Relaxed structures from a DFT study of an adlayer of atomic P on Rh(111)

They can include metastable forms and reference structures, such as a clean host or a free molecule. Learned potentials proposed many of the starting structures, and made any amorphous part.

A slab (P14Rh64), relaxed in rev-vdW-DF2 with the first 32 atoms held:
78
Lattice="10.7803 0 0 -5.3901 9.336 0 0 0 22.5" pbc="T T F"
Rh 0 1.556 6
Rh 2.695 1.556 6
Rh 5.39 1.556 6
Rh 8.085 1.556 6
Rh -1.347 3.89 6
Rh 1.347 3.89 6
Rh 4.043 3.89 6
Rh 6.738 3.89 6
Rh -2.695 6.224 6
Rh 0 6.224 6
Rh 2.695 6.224 6
Rh 5.39 6.224 6
Rh -4.043 8.558 6
Rh -1.348 8.558 6
Rh 1.348 8.558 6
Rh 4.043 8.558 6
Rh 1.347 0.778 8.2
Rh 4.043 0.778 8.2
Rh 6.738 0.778 8.2
Rh 9.433 0.778 8.2
Rh 0 3.112 8.2
Rh 2.695 3.112 8.2
Rh 5.39 3.112 8.2
Rh 8.085 3.112 8.2
Rh -1.347 5.446 8.2
Rh 1.347 5.446 8.2
Rh 4.043 5.446 8.2
Rh 6.738 5.446 8.2
Rh -2.695 7.78 8.2
Rh 0 7.78 8.2
Rh 2.695 7.78 8.2
Rh 5.39 7.78 8.2
Rh 6.746 2.341 10.341
Rh 8.082 0.001 10.356
Rh 10.776 0.002 10.376
Rh -1.348 2.349 10.376
Rh 1.338 2.337 10.382
Rh 4.033 2.334 10.381
Rh -2.695 4.676 10.369
Rh -0.008 4.674 10.375
Rh 2.691 4.667 10.358
Rh 5.383 4.667 10.382
Rh -1.349 6.99 10.379
Rh 1.341 6.999 10.378
Rh 4.042 7.015 10.381
Rh 6.735 6.999 10.376
Rh -2.702 9.335 10.38
Rh 0.009 9.326 10.363
Rh 5.405 1.531 12.597
Rh 8.102 1.519 12.615
Rh 1.377 3.881 12.616
Rh 4.059 3.867 12.604
Rh 6.702 3.874 12.607
Rh 2.704 6.213 12.637
Rh 1.39 8.545 12.601
Rh 4.01 8.547 12.603
Rh -1.33 8.582 12.602
Rh -0.018 1.537 12.693
Rh -1.337 3.858 12.66
Rh -2.704 6.238 12.735
Rh 5.367 6.196 12.67
Rh -4.072 8.568 12.651
Rh 2.707 1.562 12.772
Rh 0.036 6.231 12.767
P 6.719 2.292 14.319
P 4.194 0.704 14.356
P 8.027 4.546 14.357
P 6.591 7.082 14.365
P -1.326 7.162 14.378
P 1.261 0.756 14.475
P 0.1 4.563 14.475
P 9.366 1.597 14.582
P 4.002 5.872 14.591
P 2.039 3.011 14.654
P 1.721 6.332 14.736
P 4.147 3.688 14.934
P 1.581 8.548 14.921
P 3.821 8.707 14.915

A slab (P16Rh64), relaxed in rev-vdW-DF2 with the first 32 atoms held:
80
Lattice="10.7803 0 0 -5.3901 9.336 0 0 0 22.5" pbc="T T F"
Rh 0 1.556 6
Rh 2.695 1.556 6
Rh 5.39 1.556 6
Rh 8.085 1.556 6
Rh -1.347 3.89 6
Rh 1.347 3.89 6
Rh 4.043 3.89 6
Rh 6.738 3.89 6
Rh -2.695 6.224 6
Rh 0 6.224 6
Rh 2.695 6.224 6
Rh 5.39 6.224 6
Rh -4.043 8.558 6
Rh -1.348 8.558 6
Rh 1.348 8.558 6
Rh 4.043 8.558 6
Rh 1.347 0.778 8.2
Rh 4.043 0.778 8.2
Rh 6.738 0.778 8.2
Rh 9.433 0.778 8.2
Rh 0 3.112 8.2
Rh 2.695 3.112 8.2
Rh 5.39 3.112 8.2
Rh 8.085 3.112 8.2
Rh -1.347 5.446 8.2
Rh 1.347 5.446 8.2
Rh 4.043 5.446 8.2
Rh 6.738 5.446 8.2
Rh -2.695 7.78 8.2
Rh 0 7.78 8.2
Rh 2.695 7.78 8.2
Rh 5.39 7.78 8.2
Rh -0.004 0.008 10.416
Rh 2.692 0.003 10.393
Rh 5.386 0.008 10.415
Rh 8.082 0.003 10.393
Rh -1.356 2.357 10.352
Rh 1.342 2.359 10.352
Rh 4.034 2.357 10.351
Rh 6.732 2.359 10.352
Rh -2.696 4.681 10.364
Rh -0.001 4.684 10.381
Rh 2.694 4.681 10.364
Rh 5.389 4.684 10.381
Rh -4.048 7.036 10.355
Rh -1.355 7.033 10.356
Rh 1.342 7.036 10.355
Rh 4.035 7.033 10.356
Rh 0.002 1.545 12.601
Rh 2.697 1.548 12.582
Rh 5.392 1.544 12.598
Rh 8.086 1.548 12.583
Rh -1.355 3.907 12.643
Rh 1.363 3.909 12.643
Rh 4.035 3.907 12.643
Rh 6.754 3.909 12.643
Rh -2.695 6.197 12.573
Rh 0 6.195 12.573
Rh 2.696 6.197 12.573
Rh 5.39 6.195 12.572
Rh -4.022 8.568 12.796
Rh -1.355 8.567 12.804
Rh 1.367 8.568 12.795
Rh 4.034 8.567 12.805
P 1.341 1.893 14.422
P 4.058 1.884 14.425
P 6.724 1.894 14.423
P 9.445 1.884 14.424
P -1.341 6.726 14.377
P 1.341 6.736 14.375
P 4.051 6.726 14.376
P 6.73 6.736 14.375
P -1.544 4.055 14.973
P 1.555 4.064 14.974
P 3.846 4.055 14.973
P 6.945 4.065 14.974
P -3.845 9.018 15.133
P -1.541 9.012 15.141
P 1.543 9.018 15.131
P 3.846 9.014 15.142

A slab (P16Rh64), relaxed in rev-vdW-DF2 with the first 32 atoms held:
80
Lattice="10.7803 0 0 -5.3901 9.336 0 0 0 22.5" pbc="T T F"
Rh 0 1.556 6
Rh 2.695 1.556 6
Rh 5.39 1.556 6
Rh 8.085 1.556 6
Rh -1.347 3.89 6
Rh 1.347 3.89 6
Rh 4.043 3.89 6
Rh 6.738 3.89 6
Rh -2.695 6.224 6
Rh 0 6.224 6
Rh 2.695 6.224 6
Rh 5.39 6.224 6
Rh -4.043 8.558 6
Rh -1.348 8.558 6
Rh 1.348 8.558 6
Rh 4.043 8.558 6
Rh 1.347 0.778 8.2
Rh 4.043 0.778 8.2
Rh 6.738 0.778 8.2
Rh 9.433 0.778 8.2
Rh 0 3.112 8.2
Rh 2.695 3.112 8.2
Rh 5.39 3.112 8.2
Rh 8.085 3.112 8.2
Rh -1.347 5.446 8.2
Rh 1.347 5.446 8.2
Rh 4.043 5.446 8.2
Rh 6.738 5.446 8.2
Rh -2.695 7.78 8.2
Rh 0 7.78 8.2
Rh 2.695 7.78 8.2
Rh 5.39 7.78 8.2
Rh 2.698 0.014 10.359
Rh 5.38 0.01 10.361
Rh 8.088 0.014 10.359
Rh 10.771 0.01 10.361
Rh -1.35 2.353 10.36
Rh 1.343 2.353 10.357
Rh 4.04 2.353 10.36
Rh 6.733 2.353 10.357
Rh -2.699 4.682 10.372
Rh -0.006 4.681 10.372
Rh 2.691 4.682 10.372
Rh 5.384 4.682 10.372
Rh -1.35 7.002 10.374
Rh 1.347 7.001 10.392
Rh 4.04 7.002 10.374
Rh 6.737 7.001 10.392
Rh 1.358 3.894 12.627
Rh 6.748 3.893 12.627
Rh -4.033 8.537 12.563
Rh -1.339 8.535 12.623
Rh 1.357 8.536 12.563
Rh 4.051 8.536 12.622
Rh -0.004 1.557 12.678
Rh 2.716 1.558 12.672
Rh 5.386 1.557 12.678
Rh 8.106 1.558 12.671
Rh -1.34 3.941 12.662
Rh 4.051 3.941 12.662
Rh -2.684 6.261 12.724
Rh 0.01 6.261 12.726
Rh 2.706 6.261 12.725
Rh 5.4 6.262 12.727
P 1.363 2.291 14.418
P 6.754 2.291 14.418
P -1.345 2.457 14.408
P 4.045 2.455 14.407
P -5.29 9.181 14.432
P -2.771 9.179 14.431
P 0.101 9.181 14.433
P 2.62 9.178 14.43
P 0.197 4.728 14.591
P 2.484 4.721 14.597
P 5.586 4.728 14.589
P 7.874 4.72 14.596
P -2.461 6.909 14.983
P -0.232 6.909 14.991
P 2.929 6.909 14.984
P 5.159 6.908 14.992

A slab (P16Rh64), relaxed in rev-vdW-DF2 with the first 32 atoms held:
80
Lattice="10.7803 0 0 -5.3901 9.336 0 0 0 22.5" pbc="T T F"
Rh 0 1.556 6
Rh 2.695 1.556 6
Rh 5.39 1.556 6
Rh 8.085 1.556 6
Rh -1.347 3.89 6
Rh 1.347 3.89 6
Rh 4.043 3.89 6
Rh 6.738 3.89 6
Rh -2.695 6.224 6
Rh 0 6.224 6
Rh 2.695 6.224 6
Rh 5.39 6.224 6
Rh -4.043 8.558 6
Rh -1.348 8.558 6
Rh 1.348 8.558 6
Rh 4.043 8.558 6
Rh 1.347 0.778 8.2
Rh 4.043 0.778 8.2
Rh 6.738 0.778 8.2
Rh 9.433 0.778 8.2
Rh 0 3.112 8.2
Rh 2.695 3.112 8.2
Rh 5.39 3.112 8.2
Rh 8.085 3.112 8.2
Rh -1.347 5.446 8.2
Rh 1.347 5.446 8.2
Rh 4.043 5.446 8.2
Rh 6.738 5.446 8.2
Rh -2.695 7.78 8.2
Rh 0 7.78 8.2
Rh 2.695 7.78 8.2
Rh 5.39 7.78 8.2
Rh 2.699 0.012 10.357
Rh 5.385 0.01 10.363
Rh 8.086 0.015 10.363
Rh 10.77 0.011 10.36
Rh -1.351 2.35 10.356
Rh 1.344 2.353 10.361
Rh 4.04 2.35 10.356
Rh 6.733 2.355 10.365
Rh -2.699 4.682 10.366
Rh -0.004 4.68 10.38
Rh 2.69 4.683 10.378
Rh 5.384 4.684 10.365
Rh -1.347 7.003 10.371
Rh 1.348 6.998 10.398
Rh 4.038 7.004 10.373
Rh 6.736 7.001 10.38
Rh -1.325 3.921 12.641
Rh 4.037 3.914 12.632
Rh -4.034 8.533 12.557
Rh -1.33 8.541 12.629
Rh 1.359 8.526 12.578
Rh 4.042 8.543 12.625
Rh 0.006 1.55 12.669
Rh 2.706 1.547 12.662
Rh 5.396 1.55 12.677
Rh 8.098 1.557 12.675
Rh 1.359 3.916 12.657
Rh 6.748 3.925 12.692
Rh -2.67 6.28 12.677
Rh 5.388 6.28 12.686
Rh 0.012 6.247 12.758
Rh 2.707 6.246 12.763
P 1.36 2.327 14.403
P 6.751 2.322 14.449
P -1.348 2.41 14.411
P 4.048 2.403 14.404
P -2.657 4.638 14.443
P 5.356 4.638 14.43
P -5.28 9.169 14.438
P -2.78 9.172 14.435
P 0.104 9.186 14.445
P 2.618 9.183 14.443
P 0.235 4.794 14.709
P 2.451 4.794 14.713
P -2.536 6.886 14.954
P -0.299 6.943 14.992
P 3.018 6.946 14.99
P 5.258 6.887 14.969

A slab (P18Rh64), relaxed in rev-vdW-DF2 with the first 32 atoms held:
82
Lattice="10.7803 0 0 -5.3901 9.336 0 0 0 22.5" pbc="T T F"
Rh 0 1.556 6
Rh 2.695 1.556 6
Rh 5.39 1.556 6
Rh 8.085 1.556 6
Rh -1.347 3.89 6
Rh 1.347 3.89 6
Rh 4.043 3.89 6
Rh 6.738 3.89 6
Rh -2.695 6.224 6
Rh 0 6.224 6
Rh 2.695 6.224 6
Rh 5.39 6.224 6
Rh -4.043 8.558 6
Rh -1.348 8.558 6
Rh 1.348 8.558 6
Rh 4.043 8.558 6
Rh 1.347 0.778 8.2
Rh 4.043 0.778 8.2
Rh 6.738 0.778 8.2
Rh 9.433 0.778 8.2
Rh 0 3.112 8.2
Rh 2.695 3.112 8.2
Rh 5.39 3.112 8.2
Rh 8.085 3.112 8.2
Rh -1.347 5.446 8.2
Rh 1.347 5.446 8.2
Rh 4.043 5.446 8.2
Rh 6.738 5.446 8.2
Rh -2.695 7.78 8.2
Rh 0 7.78 8.2
Rh 2.695 7.78 8.2
Rh 5.39 7.78 8.2
Rh 8.076 0.002 10.339
Rh 5.381 4.67 10.339
Rh 0.002 0.013 10.379
Rh 2.691 0.011 10.365
Rh 5.388 0.022 10.372
Rh -1.338 2.331 10.385
Rh 1.341 2.334 10.371
Rh 4.047 2.333 10.391
Rh 6.728 2.317 10.366
Rh -2.693 4.681 10.379
Rh -0.004 4.679 10.365
Rh 2.693 4.69 10.372
Rh -4.033 6.998 10.385
Rh -1.354 7.002 10.371
Rh 1.352 7 10.391
Rh 4.033 6.985 10.366
Rh 6.729 3.835 12.521
Rh 4.034 8.503 12.521
Rh 2.745 1.563 12.613
Rh 8.086 1.573 12.589
Rh -1.365 3.858 12.625
Rh 1.378 3.903 12.551
Rh 4.04 3.911 12.606
Rh 0.05 6.231 12.614
Rh 5.391 6.24 12.589
Rh -4.06 8.526 12.625
Rh -1.317 8.571 12.551
Rh 1.345 8.579 12.606
Rh 0.049 1.554 12.982
Rh -2.646 6.222 12.982
Rh 5.395 1.599 13.807
Rh 2.701 6.268 13.806
P 2.939 0.079 14.407
P 5.45 4.541 14.354
P 0.243 4.747 14.407
P 2.755 9.209 14.353
P 2.764 3.277 14.451
P 7.765 4.36 14.545
P 0.069 7.946 14.452
P 5.07 9.027 14.544
P 7.409 1.932 14.825
P -0.846 2.831 14.772
P 4.714 6.599 14.825
P -3.54 7.499 14.773
P 1.326 1.621 15.034
P -1.369 6.289 15.035
P 4.701 0.369 15.723
P 4.61 2.848 15.671
P 2.006 5.037 15.722
P 1.915 7.516 15.67

A slab (P18Rh64), relaxed in rev-vdW-DF2 with the first 32 atoms held:
82
Lattice="10.7803 0 0 -5.3901 9.336 0 0 0 22.5" pbc="T T F"
Rh 0 1.556 6
Rh 2.695 1.556 6
Rh 5.39 1.556 6
Rh 8.085 1.556 6
Rh -1.347 3.89 6
Rh 1.347 3.89 6
Rh 4.043 3.89 6
Rh 6.738 3.89 6
Rh -2.695 6.224 6
Rh 0 6.224 6
Rh 2.695 6.224 6
Rh 5.39 6.224 6
Rh -4.043 8.558 6
Rh -1.348 8.558 6
Rh 1.348 8.558 6
Rh 4.043 8.558 6
Rh 1.347 0.778 8.2
Rh 4.043 0.778 8.2
Rh 6.738 0.778 8.2
Rh 9.433 0.778 8.2
Rh 0 3.112 8.2
Rh 2.695 3.112 8.2
Rh 5.39 3.112 8.2
Rh 8.085 3.112 8.2
Rh -1.347 5.446 8.2
Rh 1.347 5.446 8.2
Rh 4.043 5.446 8.2
Rh 6.738 5.446 8.2
Rh -2.695 7.78 8.2
Rh 0 7.78 8.2
Rh 2.695 7.78 8.2
Rh 5.39 7.78 8.2
Rh -2.697 4.676 10.341
Rh 2.693 4.676 10.341
Rh 2.696 0.005 10.369
Rh 8.086 0.005 10.369
Rh 1.357 2.323 10.378
Rh 4.035 2.329 10.384
Rh 6.747 2.323 10.378
Rh 9.425 2.329 10.384
Rh -0.009 4.683 10.363
Rh 5.381 4.683 10.363
Rh -1.33 6.992 10.373
Rh 1.34 7 10.394
Rh 4.06 6.992 10.373
Rh 6.73 7 10.394
Rh -5.387 9.334 10.364
Rh 0.003 9.334 10.364
Rh 1.304 3.926 12.527
Rh 6.694 3.926 12.527
Rh -0.019 1.587 12.626
Rh 5.371 1.587 12.626
Rh -1.33 3.889 12.582
Rh 4.06 3.889 12.582
Rh -2.671 6.226 12.611
Rh 2.719 6.226 12.611
Rh -4.061 8.522 12.615
Rh -1.352 8.534 12.553
Rh 1.329 8.522 12.615
Rh 4.038 8.534 12.553
Rh 2.674 1.526 12.98
Rh 8.064 1.526 12.98
Rh 0.038 6.205 13.81
Rh 5.428 6.205 13.81
P 2.546 4.682 14.347
P 7.937 4.682 14.347
P -0.065 9.062 14.417
P 5.325 9.062 14.417
P 1.219 2.746 14.539
P 6.609 2.746 14.539
P -2.584 7.626 14.462
P 2.806 7.626 14.462
P 4.231 1.631 14.775
P 9.621 1.632 14.775
P -0.692 4.301 14.818
P 4.698 4.301 14.818
P 2.081 0.366 15.02
P 7.471 0.366 15.02
P 1.508 6.24 15.682
P 6.898 6.24 15.682
P -0.69 7.403 15.744
P 4.7 7.403 15.743

A slab (P18Rh64), relaxed in rev-vdW-DF2 with the first 32 atoms held:
82
Lattice="10.7803 0 0 -5.3901 9.336 0 0 0 22.5" pbc="T T F"
Rh 0 1.556 6
Rh 2.695 1.556 6
Rh 5.39 1.556 6
Rh 8.085 1.556 6
Rh -1.347 3.89 6
Rh 1.347 3.89 6
Rh 4.043 3.89 6
Rh 6.738 3.89 6
Rh -2.695 6.224 6
Rh 0 6.224 6
Rh 2.695 6.224 6
Rh 5.39 6.224 6
Rh -4.043 8.558 6
Rh -1.348 8.558 6
Rh 1.348 8.558 6
Rh 4.043 8.558 6
Rh 1.347 0.778 8.2
Rh 4.043 0.778 8.2
Rh 6.738 0.778 8.2
Rh 9.433 0.778 8.2
Rh 0 3.112 8.2
Rh 2.695 3.112 8.2
Rh 5.39 3.112 8.2
Rh 8.085 3.112 8.2
Rh -1.347 5.446 8.2
Rh 1.347 5.446 8.2
Rh 4.043 5.446 8.2
Rh 6.738 5.446 8.2
Rh -2.695 7.78 8.2
Rh 0 7.78 8.2
Rh 2.695 7.78 8.2
Rh 5.39 7.78 8.2
Rh 2.692 0.009 10.342
Rh 8.082 0.009 10.342
Rh 5.38 0.015 10.363
Rh 10.77 0.015 10.363
Rh -1.331 2.324 10.373
Rh 1.34 2.332 10.394
Rh 4.059 2.324 10.372
Rh 6.73 2.332 10.394
Rh -2.694 4.673 10.369
Rh 0.003 4.667 10.363
Rh 2.696 4.673 10.369
Rh 5.393 4.667 10.363
Rh -4.033 6.992 10.378
Rh -1.356 6.997 10.384
Rh 1.357 6.991 10.378
Rh 4.035 6.998 10.384
Rh -4.087 8.594 12.528
Rh 1.303 8.594 12.528
Rh 2.72 1.559 12.612
Rh 8.111 1.559 12.612
Rh -1.351 3.867 12.554
Rh 1.33 3.855 12.613
Rh 4.039 3.867 12.554
Rh 6.72 3.855 12.613
Rh -0.019 6.256 12.623
Rh 5.371 6.256 12.622
Rh -1.332 8.557 12.585
Rh 4.058 8.556 12.585
Rh -2.716 6.195 12.983
Rh 2.674 6.195 12.984
Rh 0.041 1.54 13.812
Rh 5.431 1.541 13.808
P 7.937 0.016 14.35
P 2.547 0.015 14.35
P -0.061 4.4 14.415
P 5.33 4.401 14.415
P 2.81 2.962 14.461
P 8.198 2.964 14.461
P -4.161 7.425 14.55
P 1.23 7.425 14.549
P -1.154 6.305 14.774
P 4.238 6.307 14.773
P -0.688 8.971 14.816
P 4.701 8.971 14.818
P 2.083 5.036 15.023
P 7.474 5.038 15.024
P 1.514 1.577 15.681
P 6.901 1.579 15.68
P -0.69 2.74 15.739
P 4.703 2.739 15.739

A slab (P20Rh64), relaxed in rev-vdW-DF2 with the first 32 atoms held:
84
Lattice="10.7803 0 0 -5.3901 9.336 0 0 0 22.5" pbc="T T F"
Rh 0 1.556 6
Rh 2.695 1.556 6
Rh 5.39 1.556 6
Rh 8.085 1.556 6
Rh -1.347 3.89 6
Rh 1.347 3.89 6
Rh 4.043 3.89 6
Rh 6.738 3.89 6
Rh -2.695 6.224 6
Rh 0 6.224 6
Rh 2.695 6.224 6
Rh 5.39 6.224 6
Rh -4.043 8.558 6
Rh -1.348 8.558 6
Rh 1.348 8.558 6
Rh 4.043 8.558 6
Rh 1.347 0.778 8.2
Rh 4.043 0.778 8.2
Rh 6.738 0.778 8.2
Rh 9.433 0.778 8.2
Rh 0 3.112 8.2
Rh 2.695 3.112 8.2
Rh 5.39 3.112 8.2
Rh 8.085 3.112 8.2
Rh -1.347 5.446 8.2
Rh 1.347 5.446 8.2
Rh 4.043 5.446 8.2
Rh 6.738 5.446 8.2
Rh -2.695 7.78 8.2
Rh 0 7.78 8.2
Rh 2.695 7.78 8.2
Rh 5.39 7.78 8.2
Rh 5.391 0.009 10.347
Rh 2.696 4.676 10.346
Rh 8.077 4.663 10.334
Rh 5.382 9.331 10.335
Rh 2.71 0.01 10.404
Rh 8.09 0.019 10.369
Rh 1.36 2.325 10.374
Rh 4.023 2.33 10.372
Rh 6.744 2.326 10.377
Rh 9.414 2.335 10.378
Rh 0.016 4.678 10.404
Rh 5.396 4.687 10.368
Rh -1.336 6.992 10.374
Rh 1.328 6.998 10.372
Rh 4.049 6.993 10.376
Rh 6.718 7.002 10.378
Rh 4.088 3.914 12.549
Rh -0.005 1.537 12.552
Rh 5.411 1.582 12.562
Rh -1.365 3.882 12.572
Rh 1.379 3.854 12.614
Rh 6.758 3.872 12.603
Rh -2.7 6.207 12.552
Rh 2.716 6.25 12.559
Rh -4.061 8.548 12.571
Rh -1.317 8.522 12.613
Rh 4.062 8.539 12.603
Rh 1.393 8.582 12.55
Rh 2.736 1.512 13.246
Rh 0.041 6.181 13.243
Rh 8.09 1.576 13.911
Rh 5.395 6.244 13.907
P 5.589 0.139 14.322
P -0.212 2.973 14.346
P 2.895 4.809 14.32
P -2.904 7.647 14.345
P 10.617 0.071 14.409
P 5.394 3.279 14.425
P 7.919 4.742 14.41
P 2.698 7.946 14.428
P 1.944 2.892 14.979
P -0.748 7.557 14.982
P 1.972 0.323 15.188
P 4.109 1.572 15.244
P -0.726 4.988 15.18
P 1.414 6.242 15.241
P 7.294 2.911 15.642
P 4.598 7.573 15.642
P 7.327 0.303 15.758
P 9.564 1.556 15.774
P 4.631 4.976 15.756
P 6.87 6.229 15.771
